Relaxed crystal structures

Sr3Zr2O7 (I4/mmm), relaxed in r2SCANh:
{"group": "I4/mmm", "cell": {"a": 4.129, "c": 20.917}, "sites": [["Sr", "2a", 0, 0, 0], ["Sr", "4e", 0, 0, 0.1864], ["Zr", "4e", 0, 0, 0.4], ["O", "2b", 0, 0, 0.5], ["O", "4e", 0, 0, 0.3008], ["O", "8g", 0, 0.5, 0.0982]]}

Sr3Ti2O7 (I4/mmm), relaxed in r2SCANh:
{"group": "I4/mmm", "cell": {"a": 3.892, "c": 20.294}, "sites": [["Sr", "2a", 0, 0, 0], ["Sr", "4e", 0, 0, 0.1843], ["Ti", "4e", 0, 0, 0.4025], ["O", "2b", 0, 0, 0.5], ["O", "4e", 0, 0, 0.3067], ["O", "8g", 0, 0.5, 0.0961]]}

Sr3Si2O7 (I4/mmm), relaxed in r2SCAN:
{"group": "I4/mmm", "cell": {"a": 3.685, "c": 19.556}, "sites": [["Sr", "2a", 0, 0, 0], ["Sr", "4e", 0, 0, 0.1836], ["Si", "4e", 0, 0, 0.4064], ["O", "2b", 0, 0, 0.5], ["O", "4e", 0, 0, 0.3149], ["O", "8g", 0, 0.5, 0.093]]}

Sr3Sc2O7 (I4/mmm), relaxed in r2SCAN:
{"group": "I4/mmm", "cell": {"a": 4.096, "c": 20.722}, "sites": [["Sr", "2a", 0, 0, 0], ["Sr", "4e", 0, 0, 0.1825], ["Sc", "4e", 0, 0, 0.4003], ["O", "2b", 0, 0, 0.5], ["O", "4e", 0, 0, 0.2996], ["O", "8g", 0, 0.5, 0.0978]]}
